Relaxed structures from a DFT study of SH on Se's site in free-standing monolayer 2H-WSe2

They can include metastable forms and reference structures, such as a clean host or a free molecule. Learned potentials proposed many of the starting structures, and made any amorphous part.

A slab (HSSe71W36, charge +2, net moment 1 μB), relaxed in r2SCAN+rVV10:
109
Lattice="19.7951 0 0 -9.8975 17.143 0 0 0 19" pbc="T T F"
Se -0.026 1.92 7.791
Se 3.332 1.923 7.84
Se 1.651 4.763 7.848
Se -8.246 16.153 7.84
Se 8.248 16.189 7.847
Se 6.607 1.904 7.868
Se 9.898 1.907 7.87
Se 13.197 1.907 7.865
Se 16.486 1.904 7.851
Se -1.653 4.771 7.852
Se 4.953 4.769 7.868
Se 8.252 4.764 7.873
Se 11.547 4.76 7.87
Se 14.842 4.765 7.866
Se -3.301 7.618 7.866
Se -0.002 7.621 7.866
Se 3.303 7.617 7.872
Se 6.601 7.618 7.871
Se 9.896 7.62 7.872
Se 13.199 7.62 7.87
Se -4.95 10.475 7.869
Se -1.648 10.477 7.87
Se 1.651 10.473 7.869
Se 4.948 10.476 7.873
Se 8.25 10.474 7.87
Se 11.547 10.471 7.873
Se -6.594 13.327 7.868
Se -3.301 13.33 7.872
Se -0.002 13.334 7.87
Se 3.302 13.333 7.869
Se 6.602 13.331 7.871
Se 9.893 13.326 7.866
Se -4.944 16.188 7.856
Se -1.648 16.193 7.873
Se 1.649 16.188 7.87
Se 4.946 16.191 7.865
W 6.59 -0.001 9.536
W 9.902 0.005 9.538
W 13.196 0.005 9.534
W 16.507 0.001 9.522
W 19.782 0.019 9.508
H 1.656 0.948 9.487
W -1.647 2.855 9.505
W 1.627 2.86 9.508
W 4.962 2.866 9.534
W 8.249 2.857 9.539
W 11.55 2.854 9.537
W 14.851 2.857 9.53
W -3.297 5.71 9.53
W 0.004 5.704 9.523
W 3.291 5.702 9.534
W 6.599 5.714 9.539
W 9.903 5.716 9.54
W 13.194 5.716 9.536
W -4.945 8.571 9.537
W -1.655 8.569 9.535
W 1.649 8.566 9.535
W 4.954 8.57 9.539
W 8.246 8.572 9.54
W 11.548 8.566 9.539
W -6.598 11.428 9.539
W -3.302 11.423 9.538
W 0.004 11.43 9.537
W 3.296 11.43 9.538
W 6.603 11.425 9.538
W 9.898 11.429 9.538
W -4.953 14.294 9.535
W -1.652 14.287 9.537
W 1.651 14.282 9.537
W 4.953 14.289 9.534
W 8.254 14.299 9.532
W 11.545 14.27 9.532
W -6.586 17.136 9.524
S -0.033 1.923 11.026
Se 3.304 1.921 11.204
Se 6.6 1.904 11.205
Se 9.9 1.906 11.207
Se 13.205 1.907 11.203
Se 16.512 1.906 11.188
Se -1.643 4.747 11.189
Se 1.637 4.74 11.199
Se 4.946 4.765 11.205
Se 8.252 4.764 11.206
Se 11.55 4.759 11.206
Se 14.848 4.76 11.199
Se -3.297 7.611 11.203
Se -0.003 7.609 11.196
Se 3.298 7.612 11.201
Se 6.599 7.617 11.209
Se 9.897 7.62 11.208
Se 13.201 7.618 11.206
Se -4.95 10.474 11.207
Se -1.647 10.474 11.203
Se 1.65 10.471 11.205
Se 4.947 10.477 11.204
Se 8.25 10.477 11.208
Se 11.547 10.473 11.205
Se -6.597 13.333 11.204
Se -3.302 13.332 11.202
Se -0.001 13.334 11.205
Se 3.304 13.336 11.204
Se 6.604 13.338 11.2
Se 9.893 13.334 11.204
Se -8.26 16.177 11.203
Se -4.955 16.194 11.208
Se -1.65 16.194 11.202
Se 1.653 16.189 11.202
Se 4.956 16.198 11.195
Se 8.261 16.211 11.196

A slab (HSSe71W36, charge +1), relaxed in r2SCAN+rVV10:
109
Lattice="19.7951 0 0 -9.8975 17.143 0 0 0 19" pbc="T T F"
Se -0.026 1.919 7.79
Se 3.332 1.923 7.837
Se -8.247 16.153 7.838
Se 6.61 1.907 7.869
Se 9.901 1.906 7.874
Se 13.194 1.906 7.871
Se 16.483 1.906 7.853
Se -1.657 4.772 7.853
Se 1.651 4.767 7.85
Se 4.956 4.77 7.868
Se 8.252 4.764 7.876
Se 11.547 4.763 7.876
Se 14.842 4.764 7.869
Se -3.302 7.621 7.871
Se 0 7.622 7.867
Se 3.301 7.618 7.873
Se 6.601 7.621 7.876
Se 9.899 7.618 7.877
Se 13.195 7.618 7.876
Se -4.948 10.472 7.874
Se -1.65 10.476 7.874
Se 1.651 10.476 7.875
Se 4.95 10.475 7.877
Se 8.248 10.472 7.876
Se 11.547 10.471 7.876
Se -6.595 13.322 7.869
Se -3.298 13.331 7.874
Se 0.001 13.333 7.875
Se 3.3 13.332 7.875
Se 6.6 13.332 7.873
Se 9.894 13.322 7.869
Se -4.941 16.186 7.858
Se -1.647 16.191 7.874
Se 1.65 16.19 7.875
Se 4.946 16.189 7.867
Se 8.244 16.186 7.851
W 6.593 0.002 9.535
W 9.898 0.003 9.54
W 13.2 0.003 9.537
W 16.503 0.004 9.523
W 19.782 0.018 9.506
H 1.658 0.948 9.478
W -1.644 2.854 9.504
W 1.627 2.859 9.505
W 4.959 2.865 9.531
W 8.252 2.858 9.54
W 11.549 2.858 9.541
W 14.848 2.858 9.532
W -3.299 5.712 9.532
W 0 5.706 9.523
W 3.295 5.704 9.533
W 6.6 5.716 9.54
W 9.899 5.714 9.543
W 13.198 5.714 9.54
W -4.949 8.569 9.541
W -1.651 8.567 9.537
W 1.649 8.567 9.537
W 4.95 8.568 9.541
W 8.249 8.57 9.544
W 11.548 8.57 9.543
W -6.597 11.425 9.541
W -3.301 11.426 9.54
W 0 11.427 9.54
W 3.3 11.428 9.541
W 6.602 11.428 9.541
W 9.897 11.426 9.541
W -4.953 14.289 9.535
W -1.65 14.286 9.539
W 1.651 14.286 9.54
W 4.952 14.288 9.537
W 8.255 14.294 9.533
W 11.546 14.273 9.531
W -6.587 17.136 9.52
S -0.031 1.922 11.023
Se 3.303 1.92 11.2
Se 6.6 1.905 11.202
Se 9.901 1.905 11.207
Se 13.203 1.906 11.204
Se 16.512 1.908 11.187
Se -1.645 4.745 11.187
Se 1.638 4.741 11.192
Se 4.948 4.763 11.202
Se 8.249 4.762 11.208
Se 11.55 4.761 11.208
Se 14.851 4.759 11.202
Se -3.297 7.613 11.203
Se -0.001 7.607 11.197
Se 3.296 7.61 11.202
Se 6.599 7.618 11.209
Se 9.899 7.618 11.21
Se 13.198 7.617 11.208
Se -4.948 10.473 11.208
Se -1.65 10.472 11.204
Se 1.65 10.472 11.205
Se 4.95 10.475 11.207
Se 8.248 10.476 11.209
Se 11.547 10.475 11.208
Se -6.599 13.332 11.203
Se -3.302 13.334 11.203
Se 0 13.333 11.206
Se 3.302 13.335 11.205
Se 6.604 13.34 11.202
Se 9.895 13.333 11.202
Se -8.26 16.179 11.2
Se -4.954 16.193 11.202
Se -1.652 16.192 11.203
Se 1.653 16.192 11.204
Se 4.958 16.197 11.198
Se 8.259 16.21 11.192

A slab (HSSe71W36, net moment 1 μB), relaxed in r2SCAN+rVV10:
109
Lattice="19.7951 0 0 -9.8975 17.143 0 0 0 19" pbc="T T F"
Se 0.018 1.908 7.793
Se 16.51 1.906 7.836
Se -1.64 4.773 7.835
Se 1.653 4.845 7.77
Se 4.942 4.77 7.85
Se -3.295 7.619 7.85
Se -0.001 7.644 7.848
Se -6.587 13.301 7.849
Se 9.892 13.301 7.848
Se -8.248 16.098 7.797
Se -4.944 16.178 7.827
Se 4.955 16.193 7.848
Se 8.256 16.183 7.826
Se 3.28 1.913 7.853
Se 6.584 1.906 7.851
Se 9.895 1.905 7.854
Se 13.202 1.905 7.851
Se 8.242 4.758 7.858
Se 11.548 4.756 7.855
Se 14.854 4.759 7.851
Se 3.305 7.64 7.855
Se 6.597 7.619 7.854
Se 9.897 7.608 7.857
Se 13.199 7.609 7.855
Se -4.943 10.463 7.854
Se -1.648 10.486 7.851
Se 1.653 10.492 7.851
Se 4.952 10.486 7.854
Se 8.246 10.463 7.855
Se 11.549 10.457 7.854
Se -3.298 13.331 7.852
Se 0.002 13.341 7.853
Se 3.303 13.341 7.853
Se 6.604 13.333 7.852
Se -1.653 16.194 7.855
Se 1.651 16.195 7.852
W 9.898 0.003 9.518
W 13.203 0.003 9.515
W 16.519 0 9.501
H 1.684 0.822 9.469
W -1.62 2.856 9.483
W 4.94 2.869 9.511
W 8.24 2.851 9.519
W 11.55 2.854 9.519
W 14.861 2.852 9.51
W 1.614 3.036 9.487
W -3.286 5.711 9.51
W 0.023 5.728 9.501
W 3.277 5.724 9.511
W 6.589 5.716 9.519
W 9.898 5.706 9.521
W 13.201 5.705 9.518
W -4.944 8.561 9.519
W -1.651 8.583 9.515
W 1.65 8.59 9.515
W 4.955 8.584 9.52
W 8.247 8.562 9.522
W 11.549 8.559 9.521
W -3.298 11.427 9.518
W 0.002 11.438 9.518
W 3.303 11.438 9.519
W 6.603 11.43 9.519
W 9.897 11.407 9.519
W 13.201 11.407 9.519
W 11.548 14.243 9.51
W -4.951 14.284 9.513
W -1.652 14.288 9.517
W 1.652 14.293 9.518
W 4.957 14.291 9.515
W 8.258 14.289 9.511
W -9.876 17.108 9.484
W -6.611 17.065 9.499
W -3.318 17.14 9.514
S 0.015 1.91 10.975
Se 3.253 1.91 11.144
Se 6.575 1.904 11.178
Se 9.895 1.904 11.184
Se 13.21 1.905 11.179
Se 16.537 1.908 11.163
Se -1.627 4.749 11.163
Se 1.64 4.821 11.23
Se 4.933 4.765 11.178
Se 8.24 4.756 11.182
Se 11.551 4.754 11.185
Se 14.862 4.754 11.176
Se -3.29 7.611 11.181
Se -0.001 7.63 11.173
Se 3.3 7.633 11.177
Se 6.595 7.617 11.187
Se 9.898 7.608 11.187
Se 13.202 7.607 11.185
Se -4.942 10.464 11.184
Se -1.647 10.483 11.184
Se 1.652 10.488 11.185
Se 4.952 10.486 11.186
Se 8.246 10.467 11.186
Se 11.549 10.461 11.187
Se -6.591 13.31 11.18
Se -3.302 13.334 11.181
Se 0.001 13.342 11.183
Se 3.305 13.344 11.182
Se 6.608 13.341 11.179
Se 9.893 13.312 11.179
Se -8.26 16.125 11.197
Se -4.957 16.185 11.19
Se -1.658 16.195 11.178
Se 1.654 16.197 11.182
Se 4.967 16.2 11.173
Se 8.27 16.205 11.173

A slab (HSSe71W36, net moment 1 μB), relaxed in r2SCAN+rVV10:
109
Lattice="19.7951 0 0 -9.8975 17.143 0 0 0 19" pbc="T T F"
Se 0.002 1.902 7.319
Se 9.888 1.906 7.349
Se 13.183 1.905 7.34
Se 16.474 1.903 7.315
Se -1.661 4.779 7.315
Se 11.535 4.765 7.345
Se 14.834 4.767 7.336
Se -3.309 7.628 7.34
Se -0.004 7.62 7.35
Se 13.186 7.625 7.345
Se -4.957 10.48 7.349
Se -1.655 10.479 7.35
Se -4.954 16.192 7.348
Se 1.643 16.191 7.35
Se 4.944 16.19 7.35
Se 3.289 1.908 7.353
Se 6.59 1.907 7.351
Se 1.644 4.755 7.355
Se 4.939 4.764 7.355
Se 8.237 4.765 7.353
Se 3.291 7.616 7.36
Se 6.589 7.622 7.357
Se 9.887 7.623 7.352
Se 1.645 10.477 7.356
Se 4.942 10.478 7.36
Se 8.239 10.48 7.357
Se 11.537 10.481 7.353
Se -6.606 13.336 7.35
Se -3.306 13.335 7.351
Se -0.005 13.334 7.353
Se 3.294 13.334 7.356
Se 6.595 13.338 7.36
Se 9.889 13.338 7.355
Se -8.258 16.194 7.353
Se -1.656 16.192 7.351
Se 8.249 16.195 7.355
W 18.131 2.863 8.941
W 0.003 0.025 9.022
W 3.295 0 9.015
W 6.591 0.001 9.016
W 9.891 0.002 9.014
W 13.191 0.005 9.011
W 16.496 0.012 9.007
W 1.628 2.838 9.022
W 4.944 2.859 9.017
W 8.24 2.858 9.016
W 11.54 2.86 9.01
W 14.837 2.859 8.997
W -0.013 5.705 9.007
W 3.288 5.707 9.024
W 6.589 5.715 9.021
W 9.889 5.717 9.015
W 13.187 5.718 9.006
W 16.488 5.718 8.997
W -1.659 8.571 9.011
W 1.641 8.571 9.02
W 4.94 8.572 9.024
W 8.24 8.574 9.021
W 11.539 8.574 9.015
W 14.839 8.573 9.01
W -3.306 11.43 9.014
W -0.007 11.429 9.018
W 3.292 11.431 9.023
W 6.592 11.432 9.024
W 9.89 11.433 9.021
W 13.19 11.431 9.016
W -4.956 14.288 9.016
W -1.656 14.287 9.016
W 1.644 14.288 9.018
W 4.942 14.29 9.02
W 8.247 14.296 9.024
W 11.541 14.286 9.016
S 0.081 1.855 10.603
Se 3.291 1.903 10.681
Se 6.593 1.905 10.682
Se 9.893 1.908 10.678
Se 13.196 1.911 10.673
Se 16.511 1.922 10.654
Se -1.659 4.737 10.654
Se 1.627 4.753 10.683
Se 4.941 4.76 10.687
Se 8.242 4.763 10.682
Se 11.543 4.764 10.676
Se 14.842 4.762 10.663
Se -3.307 7.613 10.673
Se -0.014 7.61 10.675
Se 3.287 7.616 10.686
Se 6.591 7.62 10.687
Se 9.892 7.62 10.682
Se 13.191 7.618 10.676
Se -4.955 10.475 10.678
Se -1.658 10.474 10.679
Se 1.64 10.476 10.686
Se 4.941 10.478 10.688
Se 8.242 10.479 10.687
Se 11.542 10.478 10.682
Se -6.603 13.335 10.682
Se -3.306 13.334 10.68
Se -0.007 13.335 10.682
Se 3.292 13.338 10.686
Se 6.593 13.342 10.686
Se 9.894 13.338 10.687
Se -8.253 16.195 10.681
Se -4.954 16.191 10.682
Se -1.655 16.193 10.68
Se 1.646 16.196 10.679
Se 4.948 16.204 10.675
Se 8.242 16.211 10.683
H 0.898 1.384 11.685

A slab (HSSe71W36, net moment 1 μB), relaxed in r2SCAN+rVV10:
109
Lattice="19.7951 0 0 -9.8975 17.143 0 0 0 19" pbc="T T F"
Se -0.077 1.949 7.752
Se 16.46 1.912 7.832
Se -1.674 4.79 7.832
Se 1.643 4.763 7.824
Se 14.829 4.772 7.848
Se 0 7.62 7.848
Se -4.868 16.144 7.776
Se 4.948 16.19 7.848
Se 8.244 16.196 7.824
Se 3.299 1.883 7.852
Se 6.603 1.89 7.853
Se 9.897 1.901 7.855
Se 13.183 1.906 7.851
Se 4.944 4.747 7.853
Se 8.242 4.756 7.861
Se 11.537 4.765 7.857
Se -3.308 7.63 7.851
Se 3.301 7.608 7.857
Se 6.598 7.614 7.859
Se 9.893 7.621 7.859
Se 13.188 7.626 7.857
Se -4.946 10.478 7.855
Se -1.639 10.47 7.854
Se 1.66 10.47 7.856
Se 4.956 10.472 7.858
Se 8.252 10.479 7.859
Se 11.549 10.484 7.861
Se -6.583 13.336 7.853
Se -3.278 13.316 7.858
Se 0.017 13.323 7.854
Se 3.31 13.328 7.856
Se 6.609 13.336 7.857
Se 9.908 13.345 7.853
Se -8.23 16.201 7.852
Se -1.625 16.18 7.858
Se 1.66 16.184 7.854
W 13.201 0.001 9.517
W 16.5 0.008 9.502
W 19.742 0.077 9.485
H 1.554 1.007 9.461
W 4.953 2.843 9.513
W 8.246 2.845 9.521
W 1.556 2.864 9.486
W 11.541 2.858 9.521
W 14.831 2.866 9.511
W 18.118 2.873 9.481
W -0.005 5.707 9.502
W 3.284 5.691 9.514
W 6.589 5.707 9.522
W 9.89 5.716 9.524
W 13.188 5.719 9.52
W 16.481 5.723 9.511
W -1.649 8.567 9.517
W 1.651 8.562 9.518
W 4.95 8.565 9.523
W 8.246 8.572 9.525
W 11.542 8.576 9.524
W 14.842 8.576 9.521
W -6.589 11.435 9.521
W -3.287 11.415 9.521
W 0.011 11.421 9.521
W 3.308 11.423 9.522
W 6.605 11.43 9.523
W 9.898 11.44 9.522
W -8.234 14.289 9.513
W -4.921 14.296 9.516
W -1.628 14.273 9.521
W 1.662 14.28 9.521
W 4.957 14.289 9.518
W 8.26 14.31 9.514
W -6.423 17.041 9.504
W -3.295 17.113 9.516
W 0.018 17.139 9.521
S -0.085 1.954 11.021
Se 3.27 1.882 11.148
Se -8.243 16.227 11.148
Se 6.594 1.889 11.181
Se 9.897 1.9 11.188
Se 13.193 1.907 11.182
Se 16.49 1.915 11.166
Se 1.628 4.736 11.179
Se 4.935 4.741 11.18
Se -1.662 4.762 11.166
Se 8.239 4.754 11.185
Se 11.54 4.764 11.187
Se 14.838 4.766 11.181
Se -3.303 7.62 11.182
Se -0.001 7.604 11.177
Se 3.296 7.6 11.18
Se 6.595 7.612 11.188
Se 9.893 7.621 11.19
Se 13.192 7.624 11.187
Se -4.945 10.478 11.188
Se -1.639 10.466 11.186
Se 1.658 10.466 11.186
Se 4.955 10.472 11.188
Se 8.252 10.482 11.188
Se 11.549 10.487 11.185
Se -6.587 13.345 11.181
Se -3.281 13.319 11.181
Se 0.016 13.324 11.188
Se 3.312 13.331 11.186
Se 6.613 13.345 11.18
Se 9.909 13.355 11.18
Se -4.881 16.151 11.248
Se -1.629 16.182 11.181
Se 1.664 16.186 11.186
Se 4.961 16.198 11.177
Se 8.259 16.222 11.179

A slab (HSSe71W36, net moment 1 μB), relaxed in HSE06:
109
Lattice="19.7233 0 0 -9.8616 17.0809 0 0 0 19" pbc="T T F"
Se 0.03 1.899 7.808
Se 16.454 1.9 7.838
Se -1.631 4.756 7.84
Se 1.646 4.848 7.768
Se -8.219 16.031 7.802
Se -4.929 16.118 7.831
Se 8.223 16.12 7.826
Se 3.259 1.905 7.864
Se 6.556 1.9 7.855
Se 9.857 1.9 7.858
Se 13.155 1.9 7.854
Se 8.21 4.741 7.862
Se 11.505 4.739 7.858
Se 14.801 4.741 7.855
Se 4.92 4.755 7.854
Se -3.283 7.592 7.852
Se -0.003 7.626 7.85
Se 3.293 7.622 7.857
Se 6.572 7.592 7.857
Se 9.86 7.58 7.861
Se 13.151 7.58 7.859
Se -4.925 10.424 7.857
Se 8.214 10.424 7.858
Se 11.506 10.417 7.857
Se -1.643 10.452 7.854
Se 1.645 10.46 7.853
Se 4.933 10.451 7.857
Se -6.564 13.25 7.853
Se 9.853 13.249 7.851
Se -3.287 13.283 7.855
Se 0 13.297 7.856
Se 3.29 13.296 7.855
Se 6.578 13.284 7.854
Se -1.65 16.138 7.859
Se 1.644 16.139 7.856
Se 4.937 16.136 7.851
W 9.86 0.005 9.518
W 13.155 0.005 9.514
W 16.461 0.001 9.501
H 1.663 0.797 9.469
W -1.612 2.845 9.484
W 8.206 2.84 9.519
W 11.508 2.844 9.519
W 14.81 2.841 9.51
W 4.919 2.859 9.511
W 1.614 3.055 9.488
W -3.273 5.692 9.51
W 0.02 5.72 9.501
W 3.266 5.716 9.511
W 6.563 5.697 9.519
W 9.86 5.685 9.522
W 13.154 5.684 9.518
W -4.926 8.529 9.519
W 8.216 8.531 9.522
W 11.506 8.526 9.521
W -1.648 8.556 9.515
W 1.643 8.566 9.515
W 4.937 8.557 9.519
W -3.288 11.387 9.518
W 0.001 11.401 9.518
W 3.289 11.401 9.518
W 6.578 11.39 9.519
W 9.859 11.364 9.519
W 13.153 11.363 9.519
W -4.934 14.23 9.514
W -1.648 14.238 9.517
W 1.645 14.244 9.518
W 4.938 14.24 9.514
W 8.225 14.235 9.51
W 11.504 14.183 9.51
W -6.592 16.999 9.499
W 9.88 17.03 9.484
W -3.31 17.079 9.514
S 0.028 1.901 10.962
Se 3.232 1.903 11.134
Se 6.547 1.899 11.176
Se 9.857 1.899 11.18
Se 13.163 1.899 11.176
Se 16.481 1.901 11.16
Se -1.619 4.732 11.158
Se 4.911 4.75 11.174
Se 8.207 4.739 11.178
Se 11.508 4.737 11.182
Se 14.809 4.736 11.172
Se 1.633 4.825 11.232
Se -3.278 7.584 11.178
Se -0.003 7.612 11.17
Se 3.288 7.614 11.174
Se 6.569 7.591 11.184
Se 9.86 7.58 11.183
Se 13.154 7.578 11.181
Se -4.925 10.425 11.181
Se -1.643 10.449 11.18
Se 8.214 10.428 11.183
Se 11.506 10.421 11.183
Se 1.644 10.456 11.181
Se 4.933 10.452 11.182
Se -6.568 13.259 11.177
Se -3.291 13.286 11.178
Se 0 13.297 11.179
Se 3.292 13.299 11.178
Se 6.582 13.292 11.176
Se 9.854 13.26 11.176
Se -8.231 16.057 11.194
Se -4.942 16.125 11.186
Se -1.654 16.139 11.174
Se 1.647 16.141 11.178
Se 4.949 16.143 11.168
Se 8.237 16.142 11.173

A slab (HSSe71W36, charge -1), relaxed in r2SCAN+rVV10:
109
Lattice="19.7951 0 0 -9.8975 17.143 0 0 0 19" pbc="T T F"
Se -4.859 16.137 7.639
Se -0.093 1.959 7.736
Se 6.594 1.875 7.839
Se 9.895 1.899 7.838
Se 13.179 1.905 7.84
Se 16.452 1.913 7.821
Se 4.939 4.729 7.839
Se -1.679 4.796 7.821
Se 1.642 4.76 7.811
Se 11.532 4.766 7.845
Se 14.824 4.775 7.836
Se -3.309 7.635 7.84
Se 0 7.621 7.836
Se 3.302 7.602 7.847
Se 6.596 7.611 7.847
Se 9.891 7.623 7.847
Se 13.186 7.632 7.845
Se -4.945 10.483 7.839
Se -1.637 10.474 7.84
Se 1.661 10.47 7.845
Se 4.958 10.471 7.847
Se 8.254 10.483 7.847
Se 0.016 13.325 7.837
Se 3.311 13.328 7.846
Se 6.615 13.34 7.848
Se -6.576 13.353 7.84
Se 9.92 13.358 7.839
Se 1.659 16.181 7.839
Se 4.948 16.19 7.836
Se 8.246 16.199 7.811
Se 3.282 1.846 7.862
Se 8.233 4.746 7.851
Se 11.554 10.497 7.851
Se -3.292 13.332 7.864
Se -8.205 16.234 7.864
Se -1.644 16.188 7.866
H 1.511 1.031 9.448
W 9.927 0.005 9.508
W 16.499 0.009 9.491
W 19.734 0.097 9.475
W 4.941 2.83 9.501
W 8.251 2.831 9.508
W 1.535 2.862 9.474
W 11.536 2.858 9.508
W 14.825 2.868 9.499
W 18.108 2.879 9.47
W -0.006 5.708 9.49
W 3.285 5.682 9.502
W 6.581 5.701 9.508
W 9.885 5.715 9.51
W 13.184 5.722 9.507
W 16.476 5.728 9.499
W -4.955 8.582 9.508
W -1.646 8.571 9.504
W 1.651 8.561 9.506
W 4.951 8.564 9.51
W 8.246 8.573 9.511
W 11.54 8.583 9.51
W -6.575 11.44 9.508
W -3.289 11.404 9.508
W 0.012 11.425 9.509
W 3.311 11.422 9.51
W 6.606 11.431 9.51
W 9.9 11.451 9.509
W -8.229 14.306 9.501
W -1.62 14.269 9.508
W 1.659 14.278 9.509
W 4.959 14.29 9.506
W 8.269 14.315 9.502
W -4.929 14.4 9.504
W -6.298 16.971 9.493
W -3.392 17.069 9.504
W 3.302 17.14 9.505
S -0.102 1.965 11.016
Se 3.255 1.846 11.114
Se -1.648 16.19 11.148
Se -8.218 16.259 11.114
Se 6.585 1.874 11.17
Se 9.895 1.899 11.179
Se 13.189 1.906 11.168
Se 16.482 1.917 11.153
Se 1.627 4.734 11.169
Se 4.931 4.724 11.169
Se 8.231 4.744 11.168
Se -1.667 4.768 11.153
Se 11.535 4.765 11.172
Se 14.832 4.77 11.168
Se -3.304 7.626 11.168
Se -0.001 7.605 11.164
Se 3.297 7.595 11.165
Se 6.595 7.608 11.174
Se 9.892 7.622 11.175
Se 13.189 7.629 11.172
Se -4.945 10.483 11.179
Se -1.637 10.47 11.175
Se 1.659 10.466 11.172
Se 4.958 10.471 11.174
Se 8.255 10.485 11.174
Se 11.554 10.5 11.168
Se -3.295 13.335 11.15
Se 0.015 13.325 11.18
Se 3.314 13.331 11.172
Se 6.619 13.348 11.166
Se -6.579 13.361 11.17
Se 9.921 13.368 11.17
Se 1.662 16.183 11.176
Se 4.961 16.199 11.165
Se 8.262 16.225 11.17
Se -4.871 16.144 11.361

A slab (HSSe71W36, charge -1), relaxed in r2SCAN+rVV10:
109
Lattice="19.7951 0 0 -9.8975 17.143 0 0 0 19" pbc="T T F"
Se -0.035 1.923 7.769
Se 3.292 1.906 7.847
Se 6.598 1.893 7.843
Se 9.897 1.898 7.844
Se 13.19 1.902 7.842
Se 16.476 1.903 7.824
Se -1.66 4.777 7.824
Se 1.653 4.793 7.786
Se 4.949 4.757 7.84
Se 8.246 4.755 7.848
Se 11.543 4.761 7.846
Se 14.841 4.763 7.838
Se -3.302 7.624 7.842
Se -0.001 7.623 7.839
Se 3.302 7.618 7.847
Se 6.599 7.617 7.844
Se 9.896 7.618 7.847
Se 13.194 7.62 7.846
Se -4.945 10.477 7.844
Se -1.642 10.474 7.839
Se 1.654 10.475 7.843
Se 4.95 10.473 7.843
Se 8.248 10.473 7.844
Se 11.55 10.479 7.848
Se -6.59 13.337 7.843
Se -3.286 13.32 7.845
Se 0.008 13.327 7.842
Se 3.3 13.327 7.843
Se 6.598 13.327 7.846
Se 9.9 13.333 7.84
Se -4.875 16.146 7.758
Se -8.256 16.194 7.847
Se -1.633 16.183 7.846
Se 1.653 16.182 7.839
Se 4.943 16.187 7.839
Se 8.219 16.168 7.785
W 19.659 0.05 9.474
H 2.013 0.744 9.474
W 8.246 2.845 9.508
W -1.65 2.856 9.47
W 1.538 2.942 9.473
W 4.955 2.859 9.5
W 11.544 2.854 9.508
W 14.841 2.858 9.499
W 0.021 5.706 9.489
W 3.284 5.701 9.5
W 6.596 5.713 9.508
W 9.895 5.713 9.511
W 13.197 5.712 9.507
W 16.491 5.715 9.499
W -4.95 8.573 9.508
W -1.649 8.575 9.504
W 1.648 8.571 9.504
W 4.953 8.572 9.509
W 8.248 8.569 9.511
W 11.545 8.572 9.51
W -6.591 11.434 9.508
W -3.288 11.418 9.508
W 0.004 11.425 9.508
W 3.304 11.423 9.509
W 6.598 11.422 9.509
W 9.895 11.428 9.508
W -4.928 14.297 9.504
W -1.637 14.277 9.508
W 1.653 14.281 9.508
W 4.946 14.284 9.504
W 8.25 14.302 9.5
W 11.546 14.278 9.5
W -6.432 17.045 9.491
W -3.301 17.116 9.504
W 0.013 17.135 9.508
W 3.294 17.138 9.504
W 6.615 17.125 9.489
S -0.04 1.926 10.976
Se 3.264 1.907 11.129
Se -8.27 16.217 11.129
Se 6.589 1.892 11.166
Se 9.897 1.898 11.173
Se 13.2 1.902 11.167
Se 16.506 1.906 11.15
Se -1.648 4.75 11.15
Se 1.638 4.767 11.19
Se 4.94 4.752 11.165
Se 8.243 4.754 11.171
Se 11.547 4.759 11.172
Se 14.85 4.758 11.166
Se -3.297 7.615 11.167
Se -0.002 7.607 11.16
Se 3.297 7.61 11.163
Se 6.597 7.615 11.175
Se 9.897 7.618 11.175
Se 13.197 7.618 11.172
Se -4.945 10.477 11.173
Se -1.642 10.47 11.175
Se 1.653 10.47 11.172
Se 4.95 10.473 11.176
Se 8.248 10.477 11.175
Se 11.55 10.482 11.171
Se -6.594 13.345 11.165
Se -3.289 13.323 11.169
Se 0.008 13.327 11.175
Se 3.304 13.33 11.172
Se 6.603 13.336 11.163
Se 9.9 13.343 11.165
Se -4.887 16.153 11.242
Se -1.637 16.184 11.169
Se 1.657 16.184 11.175
Se 4.956 16.195 11.16
Se 8.235 16.193 11.191
